Relaxed structures from a DFT study of a free-standing (011) film of 8 cation layers cut from polar orthorhombic (Pca21) ZrO2; polar axis c, with 1 × (O²⁻ added on the positive face and O²⁻ taken off on the negative face) per 38 Å² cell

They can include metastable forms, forms that only their symmetry keeps from distorting, and reference structures, such as a clean host or a free molecule. Many lattices were held, and may come from another functional. Learned potentials proposed many of the starting structures, and made any amorphous part.

A film (32 O and 16 Zr atoms), relaxed in r2SCAN+rVV10:
48
Lattice="5.2732 0 0 0 7.1749 0 0 0 28" pbc="T T F"
O 4.711 5.165 6.989
O 0.092 1.599 7.275
O 1.966 6.014 7.748
Zr 4.898 3.464 7.908
Zr 0.188 6.851 7.86
O 3.074 3.342 8.736
O 0.587 4.291 9.427
O 3.954 6.952 9.354
Zr 2.42 5.364 9.58
O 1.267 0.146 9.755
Zr 2.837 1.58 9.925
O 4.747 2.015 10.46
O 3.927 5.141 11.148
O 2.032 2.749 11.276
Zr 5.097 7.064 11.372
Zr 0.149 3.64 11.538
O 1.348 5.503 11.509
O 3.144 0.478 11.856
O 0.497 1.135 12.845
O 3.959 3.391 13.041
Zr 2.795 5.279 13.063
Zr 2.416 1.813 13.267
O 1.272 3.771 13.41
O 4.696 6.023 13.452
O 2.107 6.789 14.248
O 3.907 1.636 14.833
Zr 0.193 0.03 14.873
Zr 5.086 3.498 14.908
O 1.299 1.973 15.192
O 3.219 4.413 15.252
O 0.584 5.13 15.897
O 3.975 6.953 16.509
Zr 2.806 1.736 16.638
Zr 2.412 5.344 16.766
O 1.373 0.12 16.92
O 4.621 2.786 17.043
O 1.977 3.368 17.69
Zr 5.098 7.029 18.224
O 3.362 1.018 18.627
O 3.869 5.274 18.558
Zr 0.083 3.492 18.784
O 1.112 5.471 18.868
O 0.656 1.395 19.324
Zr 2.462 1.624 20.24
Zr 2.625 5.023 20.186
O 3.861 3.266 20.272
O 1.379 3.496 20.602
O 2.691 6.893 21.011

A film (32 O and 16 Zr atoms), relaxed in r2SCAN+rVV10:
48
Lattice="5.2732 0 0 0 7.1749 0 0 0 27.9" pbc="T T F"
O 4.832 4.749 6.987
O 5.257 1.279 7.21
O 2.058 5.952 7.693
Zr 0.157 6.525 7.81
Zr 0.244 3.152 7.92
O 2.265 3.099 8.389
O 3.947 6.92 9.324
O 0.437 4.717 9.409
Zr 2.424 5.232 9.492
O 1.257 0.151 9.677
Zr 2.79 1.55 9.686
O 4.695 2.432 9.809
O 2.078 2.923 11.018
O 3.871 5.145 11.149
Zr 5.102 6.961 11.208
Zr 0.153 3.63 11.375
O 1.345 5.509 11.515
O 3.262 0.707 11.633
O 0.51 1.317 12.42
O 3.979 3.39 12.946
Zr 2.78 5.241 12.996
Zr 2.399 1.831 13.073
O 1.276 3.743 13.318
O 4.648 6.142 13.344
O 2.04 6.877 14.006
O 3.895 1.616 14.715
Zr 0.177 0.022 14.796
Zr 5.081 3.464 14.784
O 1.264 1.938 15.071
O 3.222 4.442 15.148
O 0.592 5.131 15.751
O 3.953 6.929 16.417
Zr 2.789 1.7 16.507
Zr 2.391 5.3 16.689
O 1.364 0.09 16.827
O 4.588 2.78 16.938
O 1.946 3.337 17.57
Zr 5.078 7.004 18.129
O 3.347 1.004 18.522
O 3.849 5.25 18.473
Zr 0.058 3.458 18.683
O 1.09 5.436 18.769
O 0.635 1.368 19.225
Zr 2.445 1.598 20.137
Zr 2.602 4.996 20.096
O 3.84 3.241 20.178
O 1.359 3.466 20.502
O 2.667 6.869 20.913

A film (32 O and 16 Zr atoms), relaxed in r2SCAN+rVV10:
48
Lattice="5.2732 0 0 0 7.1749 0 0 0 27.9" pbc="T T F"
O 0.071 5.653 7.022
O 4.013 1.868 7.427
Zr 5.266 0.352 7.844
O 1.227 2.106 7.766
Zr 5.096 3.744 7.786
O 3.273 3.979 8.667
O 3.756 7.067 9.158
Zr 2.725 1.873 9.256
O 0.701 4.362 9.405
O 1.23 0.108 9.483
Zr 2.451 5.51 9.772
O 4.629 2.022 10.302
O 2.016 2.65 10.987
O 3.976 5.225 11.087
Zr 5.041 0.012 11.268
Zr 0.172 3.611 11.389
O 1.325 5.595 11.499
O 3.177 0.309 11.994
O 0.537 1.101 12.729
O 3.955 3.412 12.873
Zr 2.465 1.864 13.127
Zr 2.821 5.365 13.066
O 1.294 3.76 13.213
O 4.743 5.905 13.54
O 2.108 6.729 14.35
O 3.931 1.688 14.687
Zr 0.187 0.083 14.83
Zr 5.1 3.581 14.771
O 1.319 2.037 15.028
O 3.176 4.355 15.166
O 0.545 5.141 15.896
O 3.964 7.025 16.4
Zr 2.809 1.832 16.51
Zr 2.404 5.432 16.634
O 1.342 0.219 16.814
O 4.65 2.802 16.912
O 1.991 3.425 17.595
Zr 5.087 7.109 18.127
O 3.866 5.338 18.419
O 3.34 1.085 18.495
Zr 0.088 3.57 18.644
O 1.12 5.551 18.741
O 0.638 1.466 19.229
Zr 2.459 1.701 20.113
O 3.863 3.34 20.134
Zr 2.628 5.093 20.057
O 1.375 3.577 20.473
O 2.706 6.968 20.878
